Relaxed point defects in BaTi8O20Na6 (R-3)

Each is one defect in a periodic cell, named by the atoms that it adds and removes. Nearby atoms may have rearranged, and its site needn't be the most stable one. Unless it was free, the lattice is the bulk crystal's, which may come from another functional.

One O vacancy (Ba4Na24O79Ti32, net moment 2 μB), relaxed in r2SCAN+U:
139
Lattice="-7.9425 -4.5856 7.686 0 9.1712 7.686 -15.885 9.1712 7.686" pbc="T T T"
O -1.704 0.497 2.098
O -3.911 2.272 2.183
Na -3.515 0.485 4.28
Na -5.839 2.826 4.349
Na -2.662 3.636 4.279
O -7.844 2.905 5.341
O -1.48 5.222 5.327
O -6.627 5.521 5.332
O -5.5 -1.638 5.365
O -9.483 5.234 5.35
O -5.27 1.053 5.54
O -4.402 3.996 5.592
Ti -7.964 4.558 6.219
Ti -6.101 -0.155 6.434
Ti -8.759 1.645 6.443
Ti -5.043 5.392 6.39
Ti -10.078 6.687 6.427
Ti -2.163 6.668 6.393
O -8.945 3.285 7.625
O -6.409 4.352 7.605
O -8.58 6.026 7.606
Ba -3.978 2.314 7.679
O -10.956 8.132 7.748
O -3.02 8.15 7.734
Ba -0.004 9.14 7.659
O -7.296 -1.49 7.776
O -9.493 0.204 7.807
O -6.973 1.277 7.76
O -11.301 5.388 7.781
O -3.333 5.397 7.765
O -13.485 7.044 7.761
O -5.548 6.976 7.768
Ba -11.839 2.292 7.881
Ti -7.173 2.918 8.942
Ti -6.853 6.065 8.946
Ti -11.122 9.787 8.917
Ti -3.193 9.774 8.924
Ti -10.824 -0.792 8.982
Ti -9.76 4.778 8.985
Ti -14.823 6.063 8.958
Ti -3.976 6.857 9.148
Ti -7.926 0.006 9.188
Ti -11.92 6.88 9.158
O -15.523 7.425 9.748
O -13.636 2.811 9.843
O -5.69 2.841 9.819
O -15.882 4.571 9.795
O -7.95 4.581 9.816
O -7.512 7.426 9.779
O -9.663 9.671 9.825
O -11.886 11.457 9.807
O -11.426 0.516 9.943
O -10.619 3.558 9.872
O -6.57 10.407 9.893
O -14.525 10.464 9.945
O -9.217 -1.016 10.035
O -8.115 1.651 10.038
O -10.385 6.236 10.021
O -12.106 8.54 9.986
O -4.141 8.519 9.999
O -13.269 5.939 10.059
O -5.304 5.897 10.051
Na -17.256 7.841 11.042
Na -14.109 8.573 10.953
Na -13.25 0.988 11.088
Na -10.074 1.828 11.122
Na -12.423 4.138 11.133
Na -9.238 7.843 11.061
Na -6.099 8.601 11.066
Na -16.388 10.954 11.108
Na -8.379 10.961 11.06
Na -11.437 9.531 11.935
Na -13.773 12.099 11.897
Na -7.492 2.711 12.015
Na -15.415 2.763 11.992
Na -17.64 5.129 12.011
Na -9.821 5.139 12.037
Na -6.564 5.85 12.002
Na -10.544 12.728 12.04
Na -14.273 6.036 12.181
O -19.672 5.199 13.036
O -11.828 5.47 12.969
O -18.538 7.844 13.007
O -10.453 7.918 13.041
O -13.231 8.025 12.973
O -14.5 14.676 13.022
O -15.635 12.061 13.054
O -11.878 2.18 13.2
O -17.213 3.337 13.223
O -9.286 3.337 13.21
O -14.2 4.084 13.205
O -8.318 6.309 13.237
O -16.227 6.415 13.194
O -15.94 9.209 13.234
O -18.132 10.975 13.211
O -7.922 9.176 13.269
O -10.288 10.87 13.3
O -12.352 13.053 13.324
Ti -19.872 6.852 13.89
Ti -11.828 7.001 13.913
Ti -15.871 13.736 13.894
Ti -20.615 3.919 14.103
Ti -12.686 3.971 14.112
Ti -16.982 7.702 14.069
Ti -8.936 7.654 14.127
Ti -16.667 10.839 14.105
Ti -12.952 14.478 14.127
Ti -14.206 8.889 14.34
Ba -15.814 4.588 15.323
O -20.829 5.595 15.292
O -12.86 5.762 15.319
O -18.27 6.664 15.271
O -10.295 6.69 15.283
O -20.447 8.345 15.298
O -16.827 12.476 15.287
O -14.292 13.555 15.32
O -16.496 15.194 15.269
O -12.429 8.426 15.398
O -14.834 10.474 15.399
O -15.254 7.675 15.484
O -17.437 9.353 15.46
Ti -21.675 7.051 16.636
Ti -18.799 8.371 16.635
Ti -15.11 12.097 16.634
Ti -17.714 13.926 16.628
Ti -13.641 7.011 16.691
Ti -15.888 9.135 16.911
O -19.421 9.698 17.532
O -18.528 12.671 17.488
O -17.213 8.163 17.733
O -14.346 8.518 17.723
O -22.232 8.555 17.668
O -16.061 10.815 17.682
O -18.345 15.358 17.714
Na -21.188 10.222 18.742
Na -20.267 13.307 18.735
Na -18.019 10.942 18.761
O -19.862 11.402 20.934
O -22.098 13.19 20.92
